Relaxed structures from a DFT study of Nb(CH2) adsorbed on Si-terminated NbSi2(10-12)

They can include metastable forms and reference structures, such as a clean host or a free molecule. Learned potentials proposed many of the starting structures, and made any amorphous part.

A slab (CH2Nb28Si60), relaxed in rev-vdW-DF2 with the first 45 atoms held:
91
Lattice="14.3393 0 0 -4.658 10.7008 0 0 0 22.5" pbc="T T F"
Si 10.837 1.617 6
Si 6.56 2.243 6.037
Si -0.275 5.184 6
Si 9.787 5.81 6.037
Si 2.952 8.751 6
Si -1.325 9.377 6.037
Si 13.782 0.504 6.487
Si 2.67 4.071 6.487
Si 5.897 7.638 6.487
Nb 8.364 0.541 6.881
Si 4.105 1.081 6.863
Nb 11.592 4.108 6.881
Si 7.332 4.648 6.863
Nb 0.479 7.674 6.881
Si 10.559 8.215 6.863
Nb 0.284 2.986 7.313
Nb 3.511 6.553 7.313
Nb 6.738 10.12 7.313
Nb 1.702 0.082 7.744
Nb 4.929 3.648 7.744
Nb 8.156 7.215 7.744
Si 9.119 3.031 7.763
Si -1.993 6.598 7.763
Si 1.234 10.165 7.763
Si 12.238 1.901 8.138
Si 1.126 5.468 8.138
Si 4.353 9.035 8.138
Si 6.803 2.023 8.588
Si 2.526 2.649 8.626
Si 10.03 5.59 8.588
Si 5.753 6.216 8.626
Si -1.082 9.157 8.588
Si 8.981 9.783 8.626
Si 9.748 0.911 9.076
Si -1.364 4.478 9.076
Si 1.863 8.045 9.076
Nb 4.331 0.947 9.47
Si 0.071 1.487 9.451
Nb 7.558 4.514 9.47
Si 3.298 5.054 9.451
Nb 10.785 8.081 9.47
Si 6.525 8.621 9.451
Nb 10.589 3.393 9.901
Nb -0.523 6.96 9.901
Nb 2.704 10.526 9.901
Si 5.078 3.418 10.331
Nb 0.881 4.058 10.314
Si 8.319 6.996 10.33
Si -2.791 10.555 10.317
Nb 12 0.494 10.429
Nb 4.145 7.666 10.443
Si 8.157 2.301 10.725
Si 11.44 5.867 10.733
Si 0.292 9.433 10.702
Si 6.016 5.94 11.14
Si 9.281 9.541 11.117
Si 2.75 2.434 11.24
Si 12.847 3.094 11.213
Si 1.742 6.646 11.207
Si 4.945 10.192 11.203
Si 5.677 1.335 11.703
Si 8.954 4.904 11.663
Si -2.18 8.437 11.685
Nb 0.367 1.388 12.025
Si 10.323 2.155 12.009
Nb 3.525 4.905 12.041
Nb 6.768 8.478 12.036
Si 2.397 9.043 12.117
Si -0.667 5.446 12.239
Nb 3.335 0.198 12.408
Nb 6.596 3.773 12.441
Nb 9.778 7.366 12.439
Nb 7.904 0.869 12.908
Nb 11.153 4.458 12.896
Nb 0.045 8.014 12.872
Si 1.18 3.745 12.955
Si 4.182 2.598 13.246
Si 8.305 10.435 13.152
Si 7.425 6.191 13.276
Si 4.961 6.692 13.252
Si -3.65 9.768 13.287
Si 12.596 2.206 13.468
Si 4.417 8.932 13.454
Nb 10.493 0.324 13.582
Si 1.63 6.097 13.571
Si -2.224 6.868 13.603
Si 0.968 10.426 13.623
Si 8.842 3.297 13.886
C 8.989 1.649 14.872
H 9.963 1.649 15.422
H 8.201 1.399 15.597

A slab (CH2Nb28Si60), relaxed in rev-vdW-DF2 with the first 45 atoms held:
91
Lattice="14.3393 0 0 -4.658 10.7008 0 0 0 22.5" pbc="T T F"
Si 10.837 1.617 6
Si 6.56 2.243 6.037
Si -0.275 5.184 6
Si 9.787 5.81 6.037
Si 2.952 8.751 6
Si -1.325 9.377 6.037
Si 13.782 0.504 6.487
Si 2.67 4.071 6.487
Si 5.897 7.638 6.487
Nb 8.364 0.541 6.881
Si 4.105 1.081 6.863
Nb 11.592 4.108 6.881
Si 7.332 4.648 6.863
Nb 0.479 7.674 6.881
Si 10.559 8.215 6.863
Nb 0.284 2.986 7.313
Nb 3.511 6.553 7.313
Nb 6.738 10.12 7.313
Nb 1.702 0.082 7.744
Nb 4.929 3.648 7.744
Nb 8.156 7.215 7.744
Si 9.119 3.031 7.763
Si -1.993 6.598 7.763
Si 1.234 10.165 7.763
Si 12.238 1.901 8.138
Si 1.126 5.468 8.138
Si 4.353 9.035 8.138
Si 6.803 2.023 8.588
Si 2.526 2.649 8.626
Si 10.03 5.59 8.588
Si 5.753 6.216 8.626
Si -1.082 9.157 8.588
Si 8.981 9.783 8.626
Si 9.748 0.911 9.076
Si -1.364 4.478 9.076
Si 1.863 8.045 9.076
Nb 4.331 0.947 9.47
Si 0.071 1.487 9.451
Nb 7.558 4.514 9.47
Si 3.298 5.054 9.451
Nb 10.785 8.081 9.47
Si 6.525 8.621 9.451
Nb 10.589 3.393 9.901
Nb -0.523 6.96 9.901
Nb 2.704 10.526 9.901
Nb 12.004 0.467 10.307
Si 5.072 3.412 10.318
Nb 0.885 4.06 10.319
Si 8.313 6.996 10.321
Si -2.805 10.552 10.321
Nb 4.124 7.628 10.36
Si 8.201 2.291 10.734
Si 11.444 5.881 10.722
Si 0.315 9.443 10.716
Si 6.009 5.97 11.144
Si 2.72 2.421 11.242
Si 12.847 3.072 11.18
Si 1.736 6.659 11.212
Si 9.189 9.555 11.235
Si 4.953 10.213 11.202
Si 5.725 1.328 11.722
Si 8.952 4.894 11.678
Si -2.191 8.46 11.726
Nb 0.305 1.378 12.039
Si 10.413 1.845 11.973
Nb 3.525 4.939 12.041
Nb 6.774 8.511 12.036
Si -0.671 5.471 12.202
Si 2.522 9.028 12.183
Nb 3.359 0.204 12.404
Nb 6.555 3.787 12.427
Nb 9.798 7.337 12.412
Nb 11.179 4.418 12.858
Nb 0.061 8.019 12.884
Si 12.239 0.301 12.992
Nb 8.051 0.924 12.952
Si 1.121 3.791 12.953
Si 4.758 7.002 13.079
Si 4.179 2.634 13.204
Si 7.368 6.222 13.228
Si -3.732 9.779 13.213
Si 4.607 9.311 13.46
Si 12.918 2.641 13.618
Si 1.617 6.112 13.594
Si -2.213 6.848 13.606
Si 1.015 10.431 13.591
Si 8.772 3.445 13.692
Nb 10.515 1.826 14.432
C 4.584 10.619 14.84
H 5.58 10.401 15.299
H 3.818 10.517 15.624

A slab (CH2Nb28Si60), relaxed in rev-vdW-DF2 with the first 45 atoms held:
91
Lattice="14.3393 0 0 -4.658 10.7008 0 0 0 22.5" pbc="T T F"
Si 10.837 1.617 6
Si 6.56 2.243 6.037
Si -0.275 5.184 6
Si 9.787 5.81 6.037
Si 2.952 8.751 6
Si -1.325 9.377 6.037
Si 13.782 0.504 6.487
Si 2.67 4.071 6.487
Si 5.897 7.638 6.487
Nb 8.364 0.541 6.881
Si 4.105 1.081 6.863
Nb 11.592 4.108 6.881
Si 7.332 4.648 6.863
Nb 0.479 7.674 6.881
Si 10.559 8.215 6.863
Nb 0.284 2.986 7.313
Nb 3.511 6.553 7.313
Nb 6.738 10.12 7.313
Nb 1.702 0.082 7.744
Nb 4.929 3.648 7.744
Nb 8.156 7.215 7.744
Si 9.119 3.031 7.763
Si -1.993 6.598 7.763
Si 1.234 10.165 7.763
Si 12.238 1.901 8.138
Si 1.126 5.468 8.138
Si 4.353 9.035 8.138
Si 6.803 2.023 8.588
Si 2.526 2.649 8.626
Si 10.03 5.59 8.588
Si 5.753 6.216 8.626
Si -1.082 9.157 8.588
Si 8.981 9.783 8.626
Si 9.748 0.911 9.076
Si -1.364 4.478 9.076
Si 1.863 8.045 9.076
Nb 4.331 0.947 9.47
Si 0.071 1.487 9.451
Nb 7.558 4.514 9.47
Si 3.298 5.054 9.451
Nb 10.785 8.081 9.47
Si 6.525 8.621 9.451
Nb 10.589 3.393 9.901
Nb -0.523 6.96 9.901
Nb 2.704 10.526 9.901
Nb 12.009 0.471 10.291
Si 5.079 3.421 10.324
Nb 0.889 4.062 10.32
Si 8.316 6.991 10.319
Nb 4.12 7.649 10.333
Si -2.801 10.557 10.325
Si 8.201 2.3 10.712
Si 11.45 5.875 10.723
Si 0.343 9.433 10.717
Si 12.841 3.082 11.195
Si 1.722 6.644 11.181
Si 9.185 9.558 11.236
Si 4.949 10.185 11.194
Si 2.721 2.428 11.26
Si 5.943 5.992 11.254
Si 5.724 1.32 11.705
Si 8.948 4.888 11.706
Si -2.182 8.46 11.717
Nb 0.302 1.388 12.049
Si 10.406 1.851 11.982
Nb 3.533 4.952 12.046
Nb 6.771 8.51 12.028
Si -0.669 5.469 12.219
Si 2.583 9.029 12.256
Nb 3.374 0.203 12.406
Nb 6.59 3.768 12.42
Nb 9.807 7.34 12.406
Si 12.191 0.258 12.924
Nb 8.034 0.923 12.882
Si 1.146 3.825 12.95
Nb 11.176 4.433 12.869
Nb 0.076 8.024 12.873
Si 4.401 7.402 12.958
Si 4.208 2.648 13.201
Si 7.419 6.213 13.2
Si -3.713 9.791 13.195
Si 12.844 2.596 13.621
Si 1.729 6.209 13.584
Si -2.205 6.856 13.609
Si 1.052 10.433 13.604
Si 8.805 3.334 13.725
Si 5.058 9.739 13.768
Nb 10.509 1.586 14.508
C 5.658 10.296 15.461
H 6.592 9.821 15.801
H 4.864 10.271 16.228

A slab (CH2Nb28Si60), relaxed in rev-vdW-DF2 with the first 45 atoms held:
91
Lattice="14.3393 0 0 -4.658 10.7008 0 0 0 22.5" pbc="T T F"
Si 10.837 1.617 6
Si 6.56 2.243 6.037
Si -0.275 5.184 6
Si 9.787 5.81 6.037
Si 2.952 8.751 6
Si -1.325 9.377 6.037
Si 13.782 0.504 6.487
Si 2.67 4.071 6.487
Si 5.897 7.638 6.487
Nb 8.364 0.541 6.881
Si 4.105 1.081 6.863
Nb 11.592 4.108 6.881
Si 7.332 4.648 6.863
Nb 0.479 7.674 6.881
Si 10.559 8.215 6.863
Nb 0.284 2.986 7.313
Nb 3.511 6.553 7.313
Nb 6.738 10.12 7.313
Nb 1.702 0.082 7.744
Nb 4.929 3.648 7.744
Nb 8.156 7.215 7.744
Si 9.119 3.031 7.763
Si -1.993 6.598 7.763
Si 1.234 10.165 7.763
Si 12.238 1.901 8.138
Si 1.126 5.468 8.138
Si 4.353 9.035 8.138
Si 6.803 2.023 8.588
Si 2.526 2.649 8.626
Si 10.03 5.59 8.588
Si 5.753 6.216 8.626
Si -1.082 9.157 8.588
Si 8.981 9.783 8.626
Si 9.748 0.911 9.076
Si -1.364 4.478 9.076
Si 1.863 8.045 9.076
Nb 4.331 0.947 9.47
Si 0.071 1.487 9.451
Nb 7.558 4.514 9.47
Si 3.298 5.054 9.451
Nb 10.785 8.081 9.47
Si 6.525 8.621 9.451
Nb 10.589 3.393 9.901
Nb -0.523 6.96 9.901
Nb 2.704 10.526 9.901
Nb 12.006 0.513 10.333
Si 5.091 3.421 10.316
Nb 0.898 4.032 10.302
Si 8.296 6.986 10.307
Nb 4.115 7.632 10.319
Si -2.791 10.55 10.323
Si 8.221 2.3 10.717
Si 11.422 5.861 10.718
Si 0.329 9.442 10.743
Si 2.744 2.418 11.232
Si 12.828 3.053 11.169
Si 5.96 6.001 11.245
Si 1.736 6.626 11.18
Si 9.179 9.582 11.227
Si 4.952 10.202 11.176
Si 5.704 1.325 11.712
Si 8.939 4.899 11.71
Si -2.165 8.426 11.733
Nb 0.32 1.4 12.037
Nb 3.555 4.945 12.026
Si -0.723 5.42 11.953
Nb 6.77 8.522 12.04
Si 10.465 1.899 12.245
Si 2.55 9.028 12.206
Nb 3.353 0.203 12.405
Nb 6.59 3.769 12.404
Nb 9.763 7.369 12.404
Nb 7.953 0.883 12.874
Si 1.167 3.905 12.948
Nb 11.241 4.481 12.905
Si 4.397 7.399 12.943
Nb 0.08 7.946 12.942
Si 12.271 0.264 12.972
Si 4.173 2.644 13.205
Si 7.413 6.209 13.213
Si -3.732 9.82 13.197
Si 12.909 2.664 13.586
Si 8.916 3.298 13.593
Si 1.877 6.199 13.606
Si 4.965 9.785 13.584
Si 1.027 10.432 13.611
Si -2.61 6.869 13.892
Nb -0.536 5.315 14.395
H -0.88 8.495 14.754
C -1.177 7.41 14.949
H -1.219 7.38 16.051
